Relaxed structures: Ba2TlNbO6

In Ba2TlNbO6, one Ba atom in 8 was replaced by Na, Rb or Sr. All runs used one cell of 40 atoms, in which the atoms and the lattice relaxed.

Ba2TlNbO6 (R-3), relaxed in vdW-DF3-opt2 (Quantum ESPRESSO):
{"group": "R-3", "cell": {"a": 5.978, "c": 14.491}, "sites": [["Ba", "6c", 0, 0, 0.2502], ["Nb", "3b", 0, 0, 0.5], ["O", "18f", 0.022, 0.5539, 0.2455], ["Tl", "3a", 0, 0, 0]]}

Ba2TlNbO6 (R-3), relaxed in r2SCANh (our DFT code):
{"group": "R-3", "cell": {"a": 5.948, "c": 14.505}, "sites": [["Ba", "6c", 0, 0, 0.2501], ["Nb", "3b", 0, 0, 0.5], ["O", "18f", 0.0207, 0.5416, 0.2453], ["Tl", "3a", 0, 0, 0]]}

Ba2TlNbO6 (R-3), relaxed in rev-vdW-DF2 (CP2K):
{"group": "R-3", "cell": {"a": 6.038, "c": 14.678}, "sites": [["Ba", "6c", 0, 0, 0.2501], ["Nb", "3b", 0, 0, 0.5], ["O", "18f", 0.0224, 0.5463, 0.2449], ["Tl", "3a", 0, 0, 0]]}

Na substituting for Ba in Ba2TlNbO6 (R-3), 1 in 8, spin-polarized, relaxed in r2SCAN (our DFT code):
{"group": "R3", "cell": {"a": 11.914, "c": 14.491}, "sites": [["Ba", "3a", 0, 0, 0.2494], ["Ba", "9b", 0.0006, 0.5004, 0.7505], ["Ba", "9b", 0.1663, 0.3334, 0.583], ["Na", "3a", 0, 0, 0.7269], ["Nb", "3a", 0, 0, 0.5007], ["Nb", "9b", 0.0039, 0.502, 0.4993], ["O", "9b", 0.0084, 0.2753, 0.7571], ["O", "9b", 0.0123, 0.7768, 0.7545], ["O", "9b", 0.0602, 0.9035, 0.4212], ["O", "9b", 0.0702, 0.6758, 0.9109], ["O", "9b", 0.0734, 0.1833, 0.919], ["O", "9b", 0.1062, 0.43, 0.9124], ["O", "9b", 0.1566, 0.0598, 0.5776], ["O", "9b", 0.1769, 0.1043, 0.089], ["Tl", "3a", 0, 0, 0.9975], ["Tl", "9b", 0.1678, 0.8319, 0.3339]]}

Na substituting for Ba in Ba2TlNbO6 (R-3), 1 in 8, spin-polarized, relaxed in PBEsol (our DFT code):
{"group": "R3", "cell": {"a": 11.867, "c": 14.38}, "sites": [["Ba", "3a", 0, 0, 0.2493], ["Ba", "9b", 0.0004, 0.5002, 0.7504], ["Ba", "9b", 0.0005, 0.4995, 0.2497], ["Na", "3a", 0, 0, 0.7297], ["Nb", "3a", 0, 0, 0.5], ["Nb", "9b", 0.0039, 0.5024, 0.4995], ["O", "9b", 0.0087, 0.2794, 0.7569], ["O", "9b", 0.0122, 0.7833, 0.7551], ["O", "9b", 0.0559, 0.8997, 0.42], ["O", "9b", 0.0655, 0.6766, 0.9114], ["O", "9b", 0.0683, 0.1847, 0.9205], ["O", "9b", 0.1105, 0.4345, 0.9118], ["O", "9b", 0.157, 0.0563, 0.5763], ["O", "9b", 0.1778, 0.1099, 0.089], ["Tl", "3a", 0, 0, 0.9974], ["Tl", "9b", 0.1679, 0.8316, 0.3339]]}

Rb substituting for Ba in Ba2TlNbO6 (R-3), 1 in 8, spin-polarized, relaxed in r2SCAN (our DFT code):
{"group": "R3", "cell": {"a": 11.934, "c": 14.569}, "sites": [["Ba", "3a", 0, 0, 0.2501], ["Ba", "9b", 0.0002, 0.5014, 0.75], ["Ba", "9b", 0.1665, 0.8326, 0.5832], ["Nb", "3a", 0, 0, 0.4997], ["Nb", "9b", 0.1666, 0.8332, 0.8334], ["O", "9b", 0.01, 0.2706, 0.7564], ["O", "9b", 0.0119, 0.7597, 0.7547], ["O", "9b", 0.0648, 0.9087, 0.4197], ["O", "9b", 0.0767, 0.6753, 0.9119], ["O", "9b", 0.0798, 0.1819, 0.9156], ["O", "9b", 0.1025, 0.4257, 0.9129], ["O", "9b", 0.1595, 0.0652, 0.5736], ["O", "9b", 0.1749, 0.0974, 0.089], ["Rb", "3a", 0, 0, 0.7498], ["Tl", "3a", 0, 0, 0.9979], ["Tl", "9b", 0.1675, 0.3362, 0.3338]]}

Rb substituting for Ba in Ba2TlNbO6 (R-3), 1 in 8, spin-polarized, relaxed in PBEsol (our DFT code):
{"group": "R3", "cell": {"a": 11.89, "c": 14.451}, "sites": [["Ba", "3a", 0, 0, 0.2496], ["Ba", "9b", 0.0002, 0.5007, 0.2501], ["Ba", "9b", 0.1648, 0.8314, 0.0831], ["Nb", "3a", 0, 0, 0.4994], ["Nb", "9b", 0.1665, 0.833, 0.8334], ["O", "9b", 0.0107, 0.7644, 0.756], ["O", "9b", 0.0123, 0.2769, 0.7544], ["O", "9b", 0.0601, 0.9043, 0.4193], ["O", "9b", 0.071, 0.677, 0.9137], ["O", "9b", 0.0714, 0.1829, 0.9163], ["O", "9b", 0.1084, 0.4326, 0.9116], ["O", "9b", 0.1593, 0.0605, 0.5736], ["O", "9b", 0.1748, 0.1054, 0.0893], ["Rb", "3a", 0, 0, 0.75], ["Tl", "3a", 0, 0, 0.9977], ["Tl", "9b", 0.1671, 0.336, 0.3337]]}

Sr substituting for Ba in Ba2TlNbO6 (R-3), 1 in 8, relaxed in r2SCAN (our DFT code):
{"group": "R3", "cell": {"a": 11.923, "c": 14.48}, "sites": [["Ba", "3a", 0, 0, 0.2503], ["Ba", "9b", 0.0003, 0.4992, 0.7499], ["Ba", "9b", 0.1663, 0.3337, 0.5834], ["Nb", "3a", 0, 0, 0.5014], ["Nb", "9b", 0.0025, 0.5005, 0.4995], ["O", "9b", 0.0092, 0.2756, 0.7552], ["O", "9b", 0.0111, 0.784, 0.7539], ["O", "9b", 0.0579, 0.9017, 0.4221], ["O", "9b", 0.068, 0.6773, 0.9107], ["O", "9b", 0.0681, 0.1763, 0.912], ["O", "9b", 0.1077, 0.4297, 0.9123], ["O", "9b", 0.1544, 0.0572, 0.5809], ["O", "9b", 0.1795, 0.1098, 0.0871], ["Sr", "3a", 0, 0, 0.7466], ["Tl", "3a", 0, 0, 0.0001], ["Tl", "9b", 0.1659, 0.8323, 0.3335]]}

Sr substituting for Ba in Ba2TlNbO6 (R-3), 1 in 8, relaxed in PBEsol (our DFT code):
{"group": "R3", "cell": {"a": 11.881, "c": 14.366}, "sites": [["Ba", "3a", 0, 0, 0.25], ["Ba", "9b", 0.0011, 0.4995, 0.7497], ["Ba", "9b", 0.1666, 0.3343, 0.5831], ["Nb", "3a", 0, 0, 0.5007], ["Nb", "9b", 0.0023, 0.5004, 0.4996], ["O", "9b", 0.0087, 0.2793, 0.756], ["O", "9b", 0.0121, 0.789, 0.7535], ["O", "9b", 0.053, 0.8972, 0.422], ["O", "9b", 0.0639, 0.6769, 0.9101], ["O", "9b", 0.0659, 0.1785, 0.9139], ["O", "9b", 0.1125, 0.434, 0.9128], ["O", "9b", 0.1533, 0.0518, 0.5816], ["O", "9b", 0.1801, 0.1133, 0.0869], ["Sr", "3a", 0, 0, 0.7417], ["Tl", "3a", 0, 0, 0.9996], ["Tl", "9b", 0.1658, 0.8322, 0.3334]]}

Sr substituting for Ba in Ba2TlNbO6 (R-3), 1 in 8, relaxed in vdW-DF3-opt2 (Quantum ESPRESSO):
{"group": "R3", "cell": {"a": 11.939, "c": 14.433}, "sites": [["Ba", "3a", 0, 0, 0.2502], ["Ba", "9b", 0.0006, 0.4993, 0.7499], ["Ba", "9b", 0.1664, 0.334, 0.5833], ["Nb", "3a", 0, 0, 0.5011], ["Nb", "9b", 0.0024, 0.5004, 0.4995], ["O", "9b", 0.009, 0.2791, 0.7556], ["O", "9b", 0.0119, 0.7887, 0.7535], ["O", "9b", 0.0538, 0.898, 0.4219], ["O", "9b", 0.0644, 0.6771, 0.9103], ["O", "9b", 0.0656, 0.1774, 0.913], ["O", "9b", 0.1118, 0.4333, 0.9128], ["O", "9b", 0.1538, 0.0527, 0.5813], ["O", "9b", 0.18, 0.1131, 0.0868], ["Sr", "3a", 0, 0, 0.7447], ["Tl", "3a", 0, 0, 0.9999], ["Tl", "9b", 0.1658, 0.8321, 0.3335]]}

Sr substituting for Ba in Ba2TlNbO6 (R-3), 1 in 8, relaxed in r2SCANh (our DFT code):
{"group": "R3", "cell": {"a": 11.879, "c": 14.448}, "sites": [["Ba", "3a", 0, 0, 0.2503], ["Ba", "9b", 0.0001, 0.499, 0.75], ["Ba", "9b", 0.1663, 0.3335, 0.5834], ["Nb", "3a", 0, 0, 0.5015], ["Nb", "9b", 0.0025, 0.5006, 0.4996], ["O", "9b", 0.0092, 0.2743, 0.755], ["O", "9b", 0.0107, 0.7822, 0.754], ["O", "9b", 0.0594, 0.903, 0.422], ["O", "9b", 0.069, 0.1756, 0.9115], ["O", "9b", 0.0693, 0.6772, 0.9109], ["O", "9b", 0.1061, 0.4284, 0.9122], ["O", "9b", 0.1549, 0.0589, 0.5806], ["O", "9b", 0.1791, 0.1085, 0.0872], ["Sr", "3a", 0, 0, 0.7482], ["Tl", "3a", 0, 0, 0.0003], ["Tl", "9b", 0.166, 0.8324, 0.3335]]}

Sr substituting for Ba in Ba2TlNbO6 (R-3), 1 in 8, relaxed in HSE06 (our DFT code):
{"group": "R3", "cell": {"a": 11.871, "c": 14.44}, "sites": [["Ba", "3a", 0, 0, 0.2502], ["Ba", "9b", 0.0003, 0.4991, 0.75], ["Ba", "9b", 0.1664, 0.3336, 0.5834], ["Nb", "3a", 0, 0, 0.5013], ["Nb", "9b", 0.0023, 0.5005, 0.4996], ["O", "9b", 0.0093, 0.2752, 0.7553], ["O", "9b", 0.0111, 0.7831, 0.754], ["O", "9b", 0.0582, 0.902, 0.4221], ["O", "9b", 0.0684, 0.6772, 0.9107], ["O", "9b", 0.0687, 0.1763, 0.9119], ["O", "9b", 0.1073, 0.4294, 0.9122], ["O", "9b", 0.1545, 0.0575, 0.5806], ["O", "9b", 0.1793, 0.1092, 0.0873], ["Sr", "3a", 0, 0, 0.7467], ["Tl", "3a", 0, 0, 0.0001], ["Tl", "9b", 0.166, 0.8324, 0.3335]]}

Sr substituting for Ba in Ba2TlNbO6 (R-3), 1 in 8, relaxed in rev-vdW-DF2 (CP2K):
{"group": "R3", "cell": {"a": 12.062, "c": 14.606}, "sites": [["Ba", "3a", 0, 0, 0.2503], ["Ba", "9b", 0.1658, 0.3338, 0.0832], ["Ba", "9b", 0.1667, 0.3341, 0.5835], ["Nb", "3a", 0, 0, 0.5018], ["Nb", "9b", 0.0026, 0.5008, 0.4995], ["O", "9b", 0.0106, 0.2766, 0.7549], ["O", "9b", 0.0109, 0.7854, 0.7547], ["O", "9b", 0.058, 0.9025, 0.4225], ["O", "9b", 0.0683, 0.678, 0.9106], ["O", "9b", 0.0686, 0.1772, 0.9121], ["O", "9b", 0.1082, 0.4298, 0.9114], ["O", "9b", 0.1535, 0.0558, 0.5811], ["O", "9b", 0.1809, 0.1123, 0.087], ["Sr", "3a", 0, 0, 0.7461], ["Tl", "3a", 0, 0, 0.0003], ["Tl", "9b", 0.166, 0.8323, 0.3335]]}
